Relaxed structures: AuGa2 on CdTe(110)

The contact is strained to fit the semiconductor's face, in one or more orientations, and the learned potential PET-MAD chose the terminations. DFT then relaxed each cell, with the semiconductor's middle held.

A periodic cell with two interfaces (Au26Cd39Ga48Te39), relaxed in r2SCAN:
152
Lattice="4.6391 6.5606 0 -9.2781 6.5606 0 -3.3552 -0.123 45.7634" pbc="T T T"
Cd 0 0 0
Te -2.32 1.64 0
Cd -4.639 6.561 0
Cd 0 6.561 0
Te -6.959 8.201 0
Te -2.32 8.201 0
Cd -2.319 3.28 2.32
Te -4.639 4.92 2.32
Te 0 4.92 2.32
Cd -6.959 9.841 2.32
Cd -2.319 9.841 2.32
Te -4.639 11.481 2.32
Te -2.32 1.64 4.639
Cd -9.278 6.561 4.639
Cd -4.639 6.561 4.639
Cd 0 6.561 4.639
Te -6.959 8.201 4.639
Te -2.32 8.201 4.639
Cd -2.317 3.297 6.945
Cd -6.976 9.881 6.907
Cd -2.329 9.854 6.932
Te -4.645 11.492 6.946
Te -4.65 4.922 6.956
Te -0.008 4.958 6.994
Cd -9.286 6.6 9.241
Te -6.972 8.226 9.2
Te -2.353 8.172 9.211
Te -2.315 1.68 9.279
Cd -4.68 6.549 9.287
Cd 0.003 6.6 9.334
Cd -6.998 10.02 11.374
Cd -2.374 9.808 11.499
Te -4.636 11.51 11.532
Cd -2.276 3.375 11.551
Te -4.68 4.861 11.566
Te -0.009 5.053 11.725
Te -6.963 8.117 13.509
Te -2.459 8.117 13.772
Te -2.279 1.742 13.873
Cd -9.31 6.494 13.926
Cd -4.736 6.332 14.004
Cd 0.008 6.638 14.168
Au -4.689 4.334 15.972
Au -7.063 5.903 15.994
Ga -2.405 9.732 15.957
Ga -6.983 8.806 16.095
Ga -4.812 11.57 16.191
Au -2.351 2.562 16.576
Ga 2.387 6.413 16.614
Ga -2.485 5.252 16.849
Au -0.06 5.931 16.884
Ga 0.2 3.329 16.959
Au -4.66 9.219 17.06
Ga -0.372 8.504 17.169
Ga -5.026 6.688 17.427
Ga -7.84 6.5 18.393
Ga -1.194 1.597 18.725
Au -5.594 12.131 18.764
Ga -3.249 3.297 18.971
Ga 1.15 4.933 19.149
Ga -3.305 8.449 19.093
Au -3.471 5.828 19.388
Ga -0.97 6.548 19.35
Au -8.134 8.895 19.387
Ga -5.704 9.636 19.41
Ga -6.075 5.15 19.703
Au -0.954 9.149 19.707
Ga -4.307 11.587 20.976
Ga 2.632 6.378 21.122
Au -2.112 2.372 21.157
Ga -2.271 4.927 21.648
Au 0.187 5.708 21.631
Ga -6.86 8.194 21.573
Au -4.374 9.046 21.601
Ga 0.239 3.175 21.767
Ga -4.421 6.465 21.823
Ga 0.137 8.236 21.966
Ga -1.94 9.751 22.118
Au -6.857 5.742 22.241
Au -5.398 12.278 23.301
Ga -3.062 3.042 23.731
Ga -3.276 8.165 23.875
Ga -5.457 9.787 23.925
Ga 1.504 5.068 24.027
Au -7.894 9.033 23.995
Ga -1.042 1.561 24.12
Au -3.223 5.589 24.091
Ga -0.776 6.359 24.054
Ga -5.679 4.913 24.407
Ga -7.883 6.514 24.474
Au -0.827 8.895 24.552
Au -4.352 9.009 26.133
Ga -4.743 11.567 26.126
Ga 0.238 3.118 26.328
Au -2.171 2.307 26.353
Au 0.359 5.665 26.404
Ga -4.339 6.444 26.433
Ga -2.187 4.9 26.523
Ga -6.766 8.354 26.495
Au -6.823 5.735 26.728
Ga -2 9.741 26.776
Ga 0.098 8.194 26.961
Ga -6.542 12.955 27.149
Ga -8.285 6.578 28.647
Ga -3.675 8.385 28.627
Ga -0.945 6.365 28.733
Au -7.98 9.109 28.658
Ga -3.129 3.217 28.764
Au -3.395 5.801 28.847
Ga -5.761 5.054 29.143
Au -1.048 8.982 29.196
Ga 1.004 4.951 29.299
Ga -1.062 2.041 29.553
Au -5.901 12.352 29.613
Ga -5.752 9.626 29.786
Au -8.066 4.221 29.869
Cd -3.356 6.481 31.574
Cd -8.002 6.237 31.808
Cd 1.396 6.346 31.761
Te -0.93 8.035 31.844
Te -5.76 8.054 32.009
Te -10.232 8.023 32.185
Te -3.378 4.89 34.02
Cd -5.613 3.145 34.141
Te -7.979 4.715 34.2
Te -7.968 11.385 34.185
Cd -1.064 3.331 34.348
Cd -5.698 9.704 34.3
Cd -3.344 6.438 36.416
Cd -8.005 6.42 36.47
Cd 1.294 6.472 36.491
Te -10.303 8.098 36.532
Te -1.027 8.09 36.476
Te -5.681 8.042 36.565
Cd -5.668 3.161 38.805
Cd -1.039 3.183 38.839
Te -7.995 4.798 38.808
Te -3.355 4.819 38.772
Cd -5.678 9.736 38.835
Te -7.993 11.374 38.803
Cd -7.994 6.438 41.124
Cd -3.355 6.438 41.124
Cd 1.284 6.438 41.124
Te -10.314 8.078 41.124
Te -5.675 8.078 41.124
Te -1.036 8.078 41.124
Cd -5.675 3.157 43.444
Cd -1.036 3.157 43.444
Te -7.994 4.797 43.444
Te -3.355 4.797 43.444
Cd -5.675 9.718 43.444
Te -7.994 11.358 43.444
